Relaxed crystal structures

Sc3Sn4B (I-4m2), relaxed in r2SCAN:
{"group": "I-4m2", "cell": {"a": 4.669, "c": 16.806}, "sites": [["Sc", "2a", 0, 0, 0], ["Sc", "4e", 0, 0, 0.2414], ["Sn", "4f", 0, 0.5, 0.1152], ["Sn", "4f", 0, 0.5, 0.6186], ["B", "2c", 0, 0.5, 0.25]]}

Sc3Sn4B (P-1), relaxed in r2SCAN:
{"group": "P-1", "cell": {"a": 4.338, "b": 4.309, "c": 36.538, "alpha": 91.65, "beta": 91.71, "gamma": 90.64}, "sites": [["B", "2i", 0.1273, 0.1268, 0.0085], ["B", "2i", 0.627, 0.6273, 0.0086], ["Sc", "2i", 0.1358, 0.6353, 0.0424], ["Sc", "2i", 0.6359, 0.1357, 0.0424], ["Sn", "2i", 0.1533, 0.152, 0.1084], ["Sn", "2i", 0.6527, 0.6525, 0.109], ["Sc", "2i", 0.1684, 0.6684, 0.173], ["Sn", "2i", 0.6725, 0.1724, 0.1894], ["Sn", "2i", 0.1864, 0.1863, 0.2442], ["Sc", "2i", 0.6898, 0.6896, 0.2579], ["Sn", "2i", 0.2055, 0.7053, 0.3212], ["Sn", "2i", 0.7061, 0.2058, 0.3228], ["Sc", "2i", 0.2218, 0.2214, 0.3867], ["Sn", "2i", 0.7248, 0.7245, 0.3987], ["Sn", "2i", 0.7392, 0.2388, 0.4563], ["Sc", "2i", 0.241, 0.7403, 0.4634]]}

Sc3Sn4B (P-1), relaxed in r2SCAN:
{"group": "P-1", "cell": {"a": 5.658, "b": 5.601, "c": 36.594, "alpha": 86.43, "beta": 90.73, "gamma": 120.3}, "sites": [["B", "2i", 0.3357, 0.0007, -0.0001], ["B", "2i", -0.0025, 0.3309, 0], ["B", "2i", 0.6653, 0.6682, 0.0002], ["Sc", "2i", 0.9841, 0.9755, 0.0465], ["Sc", "2i", 0.3246, 0.6374, 0.0461], ["Sc", "2i", 0.6689, 0.3191, 0.0469], ["Sc", "2i", 0.3099, 0.9438, 0.1213], ["Sn", "2i", 0.6348, 0.5998, 0.1142], ["Sn", "2i", 0.9826, 0.2711, 0.114], ["Sc", "2i", 0.3003, 0.4082, 0.1865], ["Sn", "2i", 0.6418, 0.0659, 0.1874], ["Sn", "2i", 0.9575, 0.7298, 0.1874], ["Sc", "2i", 0.7913, 0.869, 0.257], ["Sn", "2i", 0.1231, 0.5332, 0.2569], ["Sn", "2i", 0.455, 0.207, 0.2567], ["Sc", "2i", 0.7783, 0.3356, 0.3261], ["Sn", "2i", 0.1096, -0.0046, 0.3263], ["Sn", "2i", 0.4501, 0.6791, 0.3262], ["Sc", "2i", 0.2676, 0.8023, 0.396], ["Sn", "2i", 0.5979, 0.4617, 0.3958], ["Sn", "2i", 0.9381, 0.1421, 0.3957], ["Sc", "2i", 0.2567, 0.2682, 0.4652], ["Sn", "2i", 0.5863, 0.927, 0.4653], ["Sn", "2i", 0.9263, 0.6077, 0.4653]]}

Sc3Sn4B (P2/c), relaxed in r2SCAN:
{"group": "P2/c", "cell": {"a": 5.91, "b": 37.228, "c": 6.135, "beta": 90.33}, "sites": [["Sc", "2e", 0, 0.0356, 0.25], ["Sc", "2e", 0, 0.3249, 0.25], ["Sc", "2e", 0, 0.4518, 0.25], ["Sc", "2e", 0, 0.5475, 0.25], ["Sc", "2f", 0.5, 0.6758, 0.25], ["Sc", "2f", 0.5, 0.9643, 0.25], ["Sc", "4g", 0.2497, 0.1121, 0.5], ["Sc", "4g", 0.2497, 0.2395, 0.0001], ["Sc", "4g", 0.4999, 0.4574, 0.4984], ["Sn", "2e", 0, 0.1768, 0.25], ["Sn", "2e", 0, 0.6923, 0.25], ["Sn", "2e", 0, 0.8246, 0.25], ["Sn", "2e", 0, 0.9567, 0.25], ["Sn", "2f", 0.5, 0.0433, 0.25], ["Sn", "2f", 0.5, 0.1754, 0.25], ["Sn", "2f", 0.5, 0.3081, 0.25], ["Sn", "2f", 0.5, 0.8231, 0.25], ["Sn", "4g", 0.2481, 0.3873, 0.9993], ["Sn", "4g", 0.2478, 0.3875, 0.502], ["Sn", "4g", 0.2501, 0.0999, 0], ["Sn", "4g", 0.25, 0.2539, 0.4994], ["B", "4g", 0.1585, 0.5, 0], ["B", "4g", 0.3087, 0.4998, 0.7501]]}

Sc3Sn4B (C2), relaxed in r2SCAN:
{"group": "C2", "cell": {"a": 4.317, "b": 146.726, "c": 4.324, "beta": 90.88}, "sites": [["Sc", "4c", 0.2505, 0, 0.7503], ["B", "4c", 0.2501, 0.0075, 0.2498], ["B", "4c", 0.2501, 0.9925, 0.2498], ["B", "2a", 0, 0.0124, 0], ["B", "2b", 0, 0.5124, 0.5], ["B", "2a", 0, 0.9876, 0], ["B", "2b", 0, 0.4876, 0.5], ["Sc", "2b", 0, 0.0206, 0.5], ["Sc", "2a", 0, 0.5207, 0], ["Sc", "2b", 0, 0.9794, 0.5], ["Sc", "2a", 0, 0.4793, 0], ["Sn", "2a", 0, 0.0374, 0], ["Sn", "2b", 0, 0.5374, 0.5], ["Sc", "2b", 0, 0.0535, 0.5], ["Sn", "2a", 0, 0.5575, 0], ["Sn", "2a", 0, 0.0712, 0], ["Sc", "2b", 0, 0.5746, 0.5], ["Sn", "2b", 0, 0.0904, 0.5], ["Sn", "2a", 0, 0.5908, 0], ["Sc", "2a", 0, 0.1067, 0], ["Sn", "2b", 0, 0.6097, 0.5], ["Sn", "2a", 0, 0.624, 0], ["Sc", "2b", 0, 0.1258, 0.5], ["Sc", "2a", 0, 0.644, 0], ["Sn", "2b", 0, 0.1458, 0.5], ["Sn", "2b", 0, 0.6601, 0.5], ["Sc", "2a", 0, 0.1631, 0], ["Sn", "2b", 0, 0.1791, 0.5], ["Sn", "2a", 0, 0.6794, 0], ["Sc", "2b", 0, 0.6953, 0.5], ["Sn", "2a", 0, 0.1987, 0], ["Sn", "2b", 0, 0.2125, 0.5], ["Sc", "2a", 0, 0.7159, 0], ["Sn", "2a", 0, 0.2321, 0], ["Sn", "2b", 0, 0.7317, 0.5], ["Sc", "2b", 0, 0.248, 0.5], ["Sn", "2a", 0, 0.7511, 0], ["Sn", "2a", 0, 0.2654, 0], ["Sc", "2b", 0, 0.7671, 0.5], ["Sc", "2a", 0, 0.2854, 0], ["Sn", "2b", 0, 0.7872, 0.5], ["Sn", "2a", 0, 0.8014, 0], ["Sc", "2b", 0, 0.3046, 0.5], ["Sn", "2a", 0, 0.3207, 0], ["Sn", "2b", 0, 0.8207, 0.5], ["Sc", "2a", 0, 0.8368, 0], ["Sn", "2b", 0, 0.34, 0.5], ["Sn", "2b", 0, 0.8542, 0.5], ["Sc", "2a", 0, 0.356, 0], ["Sc", "2b", 0, 0.8742, 0.5], ["Sn", "2a", 0, 0.376, 0], ["Sn", "2b", 0, 0.3903, 0.5], ["Sc", "2a", 0, 0.8933, 0], ["Sn", "2a", 0, 0.4092, 0], ["Sn", "2b", 0, 0.9096, 0.5], ["Sc", "2b", 0, 0.4255, 0.5], ["Sn", "2a", 0, 0.9288, 0], ["Sn", "2a", 0, 0.4425, 0], ["Sc", "2b", 0, 0.9465, 0.5], ["Sn", "2b", 0, 0.4626, 0.5], ["Sn", "2a", 0, 0.9626, 0]]}

Sc3Sn4B (P-31m), relaxed in r2SCAN:
{"group": "P-31m", "cell": {"a": 8.573, "c": 5.752}, "sites": [["B", "1a", 0, 0, 0], ["B", "1b", 0, 0, 0.5], ["Sc", "6k", 0.223, 0, 0.2508], ["Sn", "6k", 0.5917, 0, 0.2903], ["Sn", "2c", "1/3", "2/3", 0]]}

Sc3Sn4B (P-1), relaxed in r2SCAN:
{"group": "P-1", "cell": {"a": 6.148, "b": 5.92, "c": 37.013, "alpha": 87.71, "beta": 87.61, "gamma": 90.17}, "sites": [["B", "2i", 0.2498, 0.1587, 0], ["B", "2i", 0.7501, 0.1582, 0], ["B", "2i", 0, 0.3066, 0], ["B", "2i", 0.5, 0.3095, 0], ["Sc", "2i", 0.9878, 0.9878, 0.0486], ["Sc", "2i", 0.488, 0.988, 0.0478], ["Sc", "2i", 0.2381, 0.4893, 0.0429], ["Sc", "2i", 0.7404, 0.4892, 0.0429], ["Sn", "2i", 0.2205, 0.2213, 0.1136], ["Sn", "2i", 0.7173, 0.2183, 0.1133], ["Sn", "2i", 0.2256, 0.7251, 0.1133], ["Sn", "2i", 0.7223, 0.722, 0.1136], ["Sc", "2i", 0.9557, 0.9561, 0.176], ["Sc", "2i", 0.4556, 0.4559, 0.1766], ["Sn", "2i", 0.4513, 0.9517, 0.1936], ["Sn", "2i", 0.9515, 0.4519, 0.1928], ["Sc", "2i", 0.186, 0.1871, 0.2549], ["Sc", "2i", 0.6863, 0.6859, 0.2549], ["Sn", "2i", 0.687, 0.1868, 0.2544], ["Sn", "2i", 0.1855, 0.6862, 0.2544], ["Sn", "2i", 0.9209, 0.9211, 0.3168], ["Sn", "2i", 0.4209, 0.4211, 0.3169], ["Sc", "2i", 0.4175, 0.9177, 0.3306], ["Sc", "2i", 0.9175, 0.4176, 0.3305], ["Sn", "2i", 0.1512, 0.1512, 0.3948], ["Sn", "2i", 0.6513, 0.1518, 0.3942], ["Sn", "2i", 0.1516, 0.6513, 0.3942], ["Sn", "2i", 0.6514, 0.6516, 0.3948], ["Sc", "2i", 0.8852, 0.8852, 0.4593], ["Sc", "2i", 0.3852, 0.3852, 0.4594], ["Sn", "2i", 0.382, 0.8819, 0.4722], ["Sn", "2i", 0.882, 0.382, 0.4721]]}

Sc3Sn4B (P2221), relaxed in r2SCAN:
{"group": "P222_1", "cell": {"a": 5.907, "b": 37.22, "c": 6.14}, "sites": [["Sc", "2c", 0, 0.0356, 0.25], ["Sc", "2c", 0, 0.3251, 0.25], ["Sc", "2c", 0, 0.4518, 0.25], ["Sc", "2c", 0, 0.5475, 0.25], ["Sc", "2d", 0.5, 0.6757, 0.25], ["Sc", "2d", 0.5, 0.9644, 0.25], ["Sc", "4e", 0.2498, 0.1123, 0.5], ["Sc", "4e", 0.2498, 0.2397, 0.0001], ["Sc", "4e", 0.5, 0.4574, 0.4985], ["Sn", "2c", 0, 0.1768, 0.25], ["Sn", "2c", 0, 0.6923, 0.25], ["Sn", "2c", 0, 0.8242, 0.25], ["Sn", "2c", 0, 0.9567, 0.25], ["Sn", "2d", 0.5, 0.0433, 0.25], ["Sn", "2d", 0.5, 0.1757, 0.25], ["Sn", "2d", 0.5, 0.3083, 0.25], ["Sn", "2d", 0.5, 0.8229, 0.25], ["Sn", "4e", 0.2479, 0.3874, 0.9985], ["Sn", "4e", 0.2476, 0.3876, 0.5015], ["Sn", "4e", 0.2501, 0.0999, 0], ["Sn", "4e", 0.25, 0.2539, 0.4991], ["B", "2b", 0.1589, 0.5, 0], ["B", "2b", 0.8416, 0.5, 0], ["B", "4e", 0.3091, 0.4998, 0.7501]]}

Sc3Sn4B (P1), relaxed in r2SCAN:
{"group": "P1", "cell": {"a": 6.124, "b": 5.896, "c": 37.327, "alpha": 87.75, "beta": 87.66, "gamma": 90.29}, "sites": [["B", "1a", 0.25, 0.1585, 0], ["B", "1a", 0.7503, 0.1595, 0.0009], ["B", "1a", -0.0005, 0.3118, 0.0011], ["B", "1a", 0.5007, 0.3119, 0.0012], ["B", "1a", 0.25, 0.8338, 0.0009], ["B", "1a", 0.7507, 0.8353, 0], ["B", "1a", 0.0006, 0.6814, 0.0011], ["B", "1a", 0.4994, 0.6813, 0.0012], ["Sc", "1a", 0.9882, 0.9848, 0.0484], ["Sc", "1a", 0.4884, 0.9849, 0.0479], ["Sc", "1a", 0.2384, 0.486, 0.0436], ["Sc", "1a", 0.7405, 0.486, 0.0436], ["Sc", "1a", 0.0121, 0.0087, 0.9529], ["Sc", "1a", 0.5121, 0.0087, 0.953], ["Sc", "1a", 0.2626, 0.5015, 0.9566], ["Sc", "1a", 0.7598, 0.5141, 0.9566], ["Sn", "1a", 0.224, 0.2156, 0.1132], ["Sn", "1a", 0.7212, 0.2167, 0.1137], ["Sn", "1a", 0.2227, 0.7204, 0.1136], ["Sn", "1a", 0.72, 0.7217, 0.1132], ["Sc", "1a", 0.9563, 0.9529, 0.1759], ["Sc", "1a", 0.4561, 0.4527, 0.1767], ["Sn", "1a", 0.4518, 0.9484, 0.1939], ["Sn", "1a", 0.9519, 0.4485, 0.1934], ["Sn", "1a", 0.1876, 0.185, 0.2476], ["Sn", "1a", 0.6893, 0.6851, 0.2476], ["Sc", "1a", 0.6846, 0.1813, 0.2619], ["Sc", "1a", 0.185, 0.6816, 0.2619], ["Sn", "1a", 0.9189, 0.9156, 0.3258], ["Sn", "1a", 0.419, 0.9157, 0.3254], ["Sn", "1a", 0.9189, 0.4157, 0.3253], ["Sn", "1a", 0.4188, 0.4156, 0.3256], ["Sc", "1a", 0.1531, 0.1496, 0.3895], ["Sc", "1a", 0.6527, 0.6497, 0.3895], ["Sn", "1a", 0.6496, 0.1462, 0.4034], ["Sn", "1a", 0.1493, 0.6461, 0.4035], ["Sn", "1a", 0.3857, 0.8824, 0.4583], ["Sn", "1a", 0.8857, 0.3825, 0.4582], ["Sc", "1a", 0.8821, 0.8789, 0.4725], ["Sc", "1a", 0.3822, 0.3789, 0.4725], ["Sn", "1a", 0.116, 0.113, 0.5363], ["Sn", "1a", 0.6159, 0.1128, 0.5364], ["Sn", "1a", 0.1163, 0.6131, 0.5364], ["Sn", "1a", 0.6164, 0.6129, 0.5362], ["Sc", "1a", 0.3509, 0.8469, 0.6003], ["Sc", "1a", 0.8497, 0.3469, 0.6003], ["Sn", "1a", 0.8475, 0.8432, 0.6136], ["Sn", "1a", 0.3464, 0.344, 0.6136], ["Sn", "1a", 0.5833, 0.0799, 0.6682], ["Sn", "1a", 0.0833, 0.5798, 0.6687], ["Sc", "1a", 0.0799, 0.0765, 0.6821], ["Sc", "1a", 0.5797, 0.5763, 0.6827], ["Sn", "1a", 0.8119, 0.8113, 0.7475], ["Sn", "1a", 0.3131, 0.8105, 0.7456], ["Sn", "1a", 0.815, 0.3107, 0.7456], ["Sn", "1a", 0.3153, 0.309, 0.7475], ["Sc", "1a", 0.5476, 0.0443, 0.8108], ["Sc", "1a", 0.0482, 0.5445, 0.8092], ["Sn", "1a", 0.0444, 0.0408, 0.8239], ["Sn", "1a", 0.5449, 0.5415, 0.8221], ["Sn", "1a", 0.7723, 0.7966, 0.8867], ["Sn", "1a", 0.2851, 0.2538, 0.8867], ["Sc", "1a", 0.2692, 0.7563, 0.8812], ["Sc", "1a", 0.7909, 0.2969, 0.8812]]}

Sc2SnB2 (Cmmm), no spin, relaxed in r2SCAN:
{"group": "Cmmm", "cell": {"a": 3.139, "b": 14.464, "c": 3.432}, "sites": [["Sn", "2a", 0, 0, 0], ["B", "4i", 0, 0.2303, 0], ["Sc", "4j", 0, 0.3478, 0.5]]}

Sc2SnB2 (P-6m2), no spin, relaxed in r2SCAN:
{"group": "P-6m2", "cell": {"a": 3.226, "c": 8.322}, "sites": [["Sc", "2g", 0, 0, 0.2026], ["B", "1c", "1/3", "2/3", 0], ["B", "1e", "2/3", "1/3", 0], ["Sn", "1d", "1/3", "2/3", 0.5]]}

Sc3Sn4B (P-1), relaxed in r2SCAN:
{"group": "P-1", "cell": {"a": 8.524, "b": 5.695, "c": 38.168, "alpha": 90.35, "beta": 88.98, "gamma": 70.3}, "sites": [["B", "2i", 0.2001, 0.0677, -0.0006], ["B", "2i", 0.4002, 0.4671, -0.0004], ["B", "2i", 0.5997, 0.8678, -0.0004], ["B", "2i", 0.8, 0.2681, -0.0004], ["B", "2i", 0, 0.6672, -0.0006], ["Sc", "2i", -0.0048, 0.0051, 0.0442], ["Sc", "2i", 0.1959, 0.4026, 0.0439], ["Sc", "2i", 0.3948, 0.8043, 0.0443], ["Sc", "2i", 0.5967, 0.2045, 0.0441], ["Sc", "2i", 0.7952, 0.6041, 0.0443], ["Sn", "2i", 0.1882, 0.0765, 0.1095], ["Sn", "2i", 0.389, 0.4789, 0.1076], ["Sn", "2i", 0.588, 0.8851, 0.1076], ["Sn", "2i", 0.7906, 0.2837, 0.1104], ["Sn", "2i", -0.0102, 0.6764, 0.1075], ["Sn", "2i", 0.2044, 0.0858, 0.1898], ["Sn", "2i", 0.3783, 0.4995, 0.1838], ["Sn", "2i", 0.5954, 0.868, 0.183], ["Sn", "2i", 0.7679, 0.2952, 0.1889], ["Sn", "2i", 0.988, 0.705, 0.1854], ["Sc", "2i", 0.9755, 0.1808, 0.2538], ["Sc", "2i", 0.4835, 0.1774, 0.2497], ["Sn", "2i", 0.3221, 0.7484, 0.2574], ["Sn", "2i", 0.828, 0.7489, 0.2564], ["Sc", "2i", 0.0828, 0.7027, 0.3124], ["Sc", "2i", 0.5838, 0.7023, 0.3107], ["Sn", "2i", 0.7261, 0.16, 0.3087], ["Sn", "2i", 0.2312, 0.1651, 0.3086], ["Sc", "2i", 0.9564, 0.2346, 0.3641], ["Sc", "2i", 0.4559, 0.2368, 0.3645], ["Sn", "2i", 0.3133, 0.7808, 0.3645], ["Sn", "2i", 0.8104, 0.7781, 0.3648], ["Sc", "2i", 0.0684, 0.7348, 0.4185], ["Sc", "2i", 0.5681, 0.734, 0.4189], ["Sn", "2i", 0.7114, 0.1927, 0.4187], ["Sn", "2i", 0.211, 0.1935, 0.4187], ["Sc", "2i", 0.9427, 0.2549, 0.4727], ["Sc", "2i", 0.4427, 0.2549, 0.4727], ["Sn", "2i", 0.2991, 0.7991, 0.4729], ["Sn", "2i", 0.7996, 0.7989, 0.4729]]}
